Relaxed structures: CdSe/Cd0.4375Mg0.5625S0.4375Se0.125Te0.4375 on CdSe0.5Te0.5(001)

Each layer is strained to the substrate's lattice, and an alloy is one quasirandom cell.

Bulk CdSe, strained in its (001) plane (CdSe), relaxed in r2SCAN+rVV10:
{"group": "I-4m2", "cell": {"a": 4.47, "c": 5.789}, "sites": [["Cd", "2d", 0, 0.5, 0.75], ["Se", "2b", 0, 0, 0.5]]}

Bulk Cd0.4375Mg0.5625S0.4375Se0.125Te0.4375, strained in its (001) plane (7 Cd, 9 Mg, 7 S, 2 Se and 7 Te atoms), relaxed in r2SCAN+rVV10:
32
Lattice="8.9407 0 0 0 8.9407 0 0 0 11.4198" pbc="T T T"
Cd 4.341 4.501 0.507
Mg 0.141 4.672 0.589
Mg 4.457 8.91 0.746
Mg 0.001 8.743 0.871
S 6.673 8.843 1.942
Te 6.707 4.536 2.021
S 2.259 8.886 1.973
Se 2.209 4.507 2.074
Mg 2.205 2.126 3.128
Cd 6.737 2.035 3.373
Cd 2.29 6.789 3.483
Cd 6.63 6.878 3.603
Te 0.111 2.157 4.94
Te 4.367 2.18 4.853
S 4.417 6.782 4.907
Se 0.038 6.788 4.973
Mg 0.028 4.583 6.33
Cd 4.433 4.627 6.29
Cd 4.315 8.804 6.466
Mg 0.248 8.826 6.556
Te 6.726 0.003 7.898
Te 6.701 4.478 7.95
Te 2.229 4.538 8.026
S 2.244 8.875 8.003
Mg 2.407 2.035 9.316
Mg 6.496 2.207 9.545
Mg 2.26 6.918 9.52
Cd 6.698 6.743 9.612
S 4.389 2.105 10.804
Te 0.045 2.16 10.812
S 0.105 6.796 10.804
S 4.381 6.841 10.798

A superlattice of the two layers (35 Cd, 13 Mg, 10 S, 28 Se and 10 Te atoms), relaxed in r2SCAN:
96
Lattice="8.9407 0 0 0 8.9407 0 0 0 34.5702" pbc="T T T"
Cd 4.461 4.587 0.605
Cd 8.932 4.56 0.622
Cd 0.006 8.849 0.742
Cd 4.438 8.834 0.707
Se 2.231 4.511 2.097
Se 6.692 4.507 2.087
Se 6.684 8.906 2.15
Se 2.231 8.898 2.194
Cd 2.233 2.262 3.545
Cd 6.692 2.253 3.535
Cd 2.228 6.673 3.649
Cd 6.696 6.688 3.622
Se 4.465 2.242 5.013
Se 8.93 2.242 5.002
Se 4.469 6.698 5.08
Se 8.926 6.699 5.077
Cd 4.465 0.019 6.494
Cd 8.935 0.022 6.49
Cd 4.466 4.45 6.506
Cd 8.934 4.449 6.501
Se 2.229 0.007 7.955
Se 6.701 0.007 7.955
Se 2.229 4.466 7.953
Se 6.701 4.466 7.952
Cd 2.234 2.239 9.417
Cd 6.702 2.241 9.411
Cd 2.236 6.704 9.409
Cd 6.7 6.702 9.404
Se 4.472 2.253 10.866
Se 8.935 2.256 10.862
Se 4.472 6.69 10.875
Se 8.936 6.686 10.862
Cd 4.491 0.007 12.298
Cd 8.923 0.002 12.277
Cd 4.473 4.465 12.358
Cd 8.939 4.469 12.354
Se 2.229 0.017 13.701
Se 6.716 0.015 13.76
Se 2.235 4.455 13.819
Se 6.708 4.457 13.829
Cd 2.227 2.182 15.239
Cd 6.712 6.731 15.233
Cd 2.236 6.757 15.182
Cd 6.724 2.21 15.281
Se 4.455 6.807 16.647
Se 4.461 2.135 16.701
Se 0.024 6.762 16.668
Se 0.023 2.183 16.754
Mg 0.12 4.507 17.897
Cd 4.412 4.492 17.96
Mg 0.006 8.902 18.124
Mg 4.477 8.916 18.145
S 2.234 8.93 19.304
S 6.719 8.88 19.301
Se 2.185 4.489 19.405
Te 6.774 4.516 19.45
Mg 2.21 2.142 20.519
Cd 6.753 2.024 20.795
Cd 2.258 6.799 20.803
Cd 6.686 6.901 20.954
Te 4.368 2.181 22.238
S 4.421 6.786 22.214
Te 0.135 2.161 22.347
Se 0.061 6.794 22.366
Cd 4.44 4.652 23.647
Mg 0.044 4.592 23.715
Cd 4.312 8.78 23.82
Mg 0.234 8.828 23.94
Te 6.708 4.478 25.319
Te 6.717 8.936 25.274
Te 2.244 4.531 25.402
S 2.24 8.861 25.362
Mg 2.407 2.012 26.671
Mg 6.51 2.204 26.912
Mg 2.244 6.917 26.878
Cd 6.702 6.736 26.993
S 4.388 2.087 28.148
Te 0.06 2.152 28.188
S 0.118 6.806 28.188
S 4.36 6.84 28.15
Cd 4.303 4.488 29.26
Mg 0.177 4.675 29.368
Mg 4.442 8.9 29.512
Mg 0.014 8.742 29.689
Te 6.697 4.539 30.721
S 6.653 8.835 30.713
S 2.275 8.893 30.8
Se 2.218 4.508 30.89
Mg 2.217 2.133 31.957
Cd 6.695 2.065 32.085
Cd 2.328 6.795 32.328
Cd 6.581 6.836 32.348
Te 0.051 2.184 33.674
Te 4.393 2.196 33.671
Se 8.934 6.755 33.681
S 4.448 6.75 33.777
